Relaxed surfaces of Ta3Al5Ru8 (Pm-3m)

Miller indices refer to the conventional cell with roughly a = 6.1 Å. A slab's termination, or an adsorbate's site, needn't be the most stable one. Unless it was free, the lattice is the bulk crystal's, which may come from another functional.

A (110) slab (15 Al, 24 Ru and 9 Ta atoms), relaxed in r2SCAN with the first 16 atoms held:
48
Lattice="6.1021 0 0 0 8.6296 0 0 0 25.7124" pbc="T T F"
Ru 1.508 0 11.816
Ru 4.594 0 11.816
Al 0 2.157 11.79
Ta 3.051 2.157 11.79
Ru 1.508 4.315 11.765
Ru 4.594 4.315 11.765
Al 0 6.472 11.79
Ta 3.051 6.472 11.79
Al 0 0 13.948
Al 3.051 0 13.948
Ru 1.508 2.132 13.948
Ru 4.594 2.132 13.948
Ta 0 4.315 13.948
Al 3.051 4.315 13.948
Ru 1.508 6.498 13.948
Ru 4.594 6.498 13.948
Al 0 2.103 7.37
Al 0 6.526 7.37
Ru 1.519 0 7.522
Ru 4.583 0 7.522
Ta 3.051 2.219 7.534
Ta 3.051 6.41 7.534
Ru 1.428 4.315 7.575
Ru 4.674 4.315 7.575
Ta 0 0 9.608
Al 3.051 0 9.639
Ru 1.518 2.186 9.613
Ru 4.584 2.186 9.613
Al 3.051 4.315 9.632
Ru 1.518 6.444 9.613
Ru 4.584 6.444 9.613
Al 0 4.315 9.697
Ru 1.503 0 16.1
Ru 4.599 0 16.1
Al 0 2.174 16.122
Ta 3.051 2.158 16.135
Ru 1.513 4.315 16.092
Ru 4.589 4.315 16.092
Al 0 6.456 16.122
Ta 3.051 6.472 16.135
Ta 0 0 18.19
Ru 1.531 2.156 18.211
Ru 4.572 2.156 18.211
Al 0 4.315 18.172
Al 3.051 4.315 18.243
Ru 1.531 6.474 18.211
Ru 4.572 6.474 18.211
Al 3.051 0 18.313

A (210) slab (20 Al, 32 Ru and 12 Ta atoms), relaxed in r2SCAN with the first 28 atoms held:
64
Lattice="6.1021 0 0 0 13.6446 0 0 0 25.8477" pbc="T T F"
Al 0 0 10.869
Ta 3.051 0 10.869
Ta 0 6.822 10.869
Al 3.051 6.822 10.869
Ru 1.508 2.055 11.527
Ru 4.594 2.055 11.527
Ru 1.508 8.893 11.559
Ru 4.594 8.893 11.559
Al 0 4.093 12.234
Ta 3.051 4.093 12.234
Al 0 10.916 12.234
Al 3.051 10.916 12.234
Ru 1.508 6.132 12.94
Ru 4.594 6.132 12.94
Ru 1.508 12.938 12.908
Ru 4.594 12.938 12.908
Ta 0 1.364 13.598
Al 3.051 1.364 13.598
Al 0 8.187 13.598
Ta 3.051 8.187 13.598
Ru 1.508 3.435 14.288
Ru 4.594 3.435 14.288
Ru 1.508 10.241 14.256
Ru 4.594 10.241 14.256
Al 0 5.458 14.963
Al 3.051 5.458 14.963
Al 0 12.28 14.963
Ta 3.051 12.28 14.963
Ru 1.523 10.28 7.648
Ru 4.579 10.28 7.648
Al 3.051 12.302 8.142
Al 0 5.524 8.189
Ta 0 12.236 8.22
Ta 3.051 5.605 8.271
Ru 1.483 7.473 8.804
Ru 4.619 7.473 8.804
Ru 1.521 0.629 8.868
Ru 4.581 0.629 8.868
Al 3.051 2.65 9.474
Al 0 2.658 9.506
Al 0 9.557 9.532
Ta 3.051 9.561 9.495
Ru 1.525 4.721 10.092
Ru 4.578 4.721 10.092
Ru 1.506 11.59 10.23
Ru 4.596 11.59 10.23
Ru 1.519 7.473 15.616
Ru 4.583 7.473 15.616
Ru 1.52 0.737 15.716
Ru 4.582 0.737 15.716
Ta 3.051 2.857 16.339
Ta 0 9.543 16.344
Al 3.051 9.541 16.282
Al 0 2.736 16.401
Ru 1.452 4.818 16.919
Ru 4.651 4.818 16.919
Ru 1.565 11.571 16.984
Ru 4.537 11.571 16.984
Al 0 13.433 17.461
Al 3.051 13.529 17.542
Ta 3.051 6.841 17.618
Al 0 6.823 17.735
Ru 1.521 8.783 18.205
Ru 4.581 8.783 18.205

A (211) slab (25 Al, 40 Ru and 15 Ta atoms), relaxed in r2SCAN with the first 32 atoms held:
80
Lattice="8.6296 0 0 0 10.5691 0 0 0 26.1541" pbc="T T F"
Ta 0 0 11.201
Al 4.315 0 11.201
Ru 4.315 2.611 11.201
Ru 0 2.653 11.172
Al 0 5.285 11.201
Al 4.315 5.285 11.201
Ru 0 7.916 11.231
Ru 4.315 7.958 11.201
Ru 2.183 0.87 12.432
Ru 6.447 0.87 12.432
Ta 2.157 3.523 12.447
Ta 6.472 3.523 12.447
Al 2.157 8.808 12.447
Al 6.472 8.808 12.447
Ru 2.132 6.176 12.462
Ru 6.498 6.176 12.462
Al 0 1.762 13.693
Al 4.315 1.762 13.693
Ru 0 4.435 13.693
Ru 4.315 4.393 13.722
Al 0 7.046 13.693
Ta 4.315 7.046 13.693
Ru 0 9.657 13.693
Ru 4.315 9.699 13.663
Ta 2.157 0 14.938
Ta 6.472 0 14.938
Al 2.157 5.285 14.938
Al 6.472 5.285 14.938
Ru 2.132 7.916 14.923
Ru 6.498 7.916 14.923
Ru 2.183 2.653 14.953
Ru 6.447 2.653 14.953
Al 2.155 5.223 7.536
Al 6.474 5.223 7.536
Ru 2.12 2.589 7.612
Ru 6.51 2.589 7.612
Ru 2.157 7.883 7.583
Ru 6.472 7.883 7.583
Ta 2.173 10.501 7.62
Ta 6.457 10.501 7.62
Ru 4.315 6.157 8.648
Al 4.315 8.76 8.622
Ru 4.315 0.835 8.698
Ru 0 0.887 8.672
Al 0 3.55 8.725
Ta 4.315 3.516 8.676
Ru 0 6.15 8.686
Al 0 8.779 8.683
Al 2.16 1.786 9.986
Al 6.47 1.786 9.986
Ru 2.137 4.393 9.975
Ru 6.493 4.393 9.975
Ta 2.156 7.029 9.954
Ta 6.474 7.029 9.954
Ru 2.182 9.715 9.952
Ru 6.448 9.715 9.952
Al 4.315 3.54 16.109
Ru 0 6.173 16.128
Ru 0 0.86 16.162
Ru 4.315 0.893 16.178
Ta 0 3.526 16.208
Ru 4.315 6.145 16.156
Al 0 8.793 16.174
Al 4.315 8.782 16.16
Ru 2.202 4.371 17.442
Ru 6.427 4.371 17.442
Ta 2.153 7.031 17.445
Ta 6.476 7.031 17.445
Al 2.119 1.775 17.462
Al 6.511 1.775 17.462
Ru 2.188 9.738 17.462
Ru 6.441 9.738 17.462
Ta 4.315 0.141 18.525
Ru 0 2.671 18.548
Ru 4.315 2.707 18.451
Ru 0 7.905 18.535
Al 0 10.555 18.525
Al 0 5.296 18.574
Al 4.315 5.335 18.611
Ru 4.315 7.914 18.576

A (100) slab (10 Al, 16 Ru and 6 Ta atoms), relaxed in r2SCAN with the first 12 atoms held:
32
Lattice="6.1021 0 0 0 6.1021 0 0 0 27.1041" pbc="T T F"
Al 0 0 12.009
Ta 3.051 0 12.009
Ta 0 3.051 12.009
Al 3.051 3.051 12.009
Ru 1.508 1.508 13.552
Ru 4.594 1.508 13.552
Ru 1.508 4.594 13.552
Ru 4.594 4.594 13.552
Al 0 0 15.06
Al 3.051 0 15.06
Al 0 3.051 15.06
Ta 3.051 3.051 15.06
Ru 1.52 1.483 7.67
Ru 1.52 4.619 7.67
Ta 2.949 3.051 8.897
Al 3.064 0 8.969
Al 0.002 3.051 8.981
Al 0.031 0 9.08
Ru 4.587 1.521 10.422
Ru 4.587 4.581 10.422
Ru 1.527 1.523 10.504
Ru 1.527 4.579 10.504
Ru 1.505 1.505 16.619
Ru 4.593 1.506 16.576
Ru 1.505 4.597 16.619
Ru 4.593 4.596 16.576
Ta 3.109 0 18.11
Al 3.037 3.051 18.082
Ta 6.049 3.051 18.103
Al 0.015 0 18.15
Ru 4.57 1.534 19.438
Ru 4.57 4.568 19.438
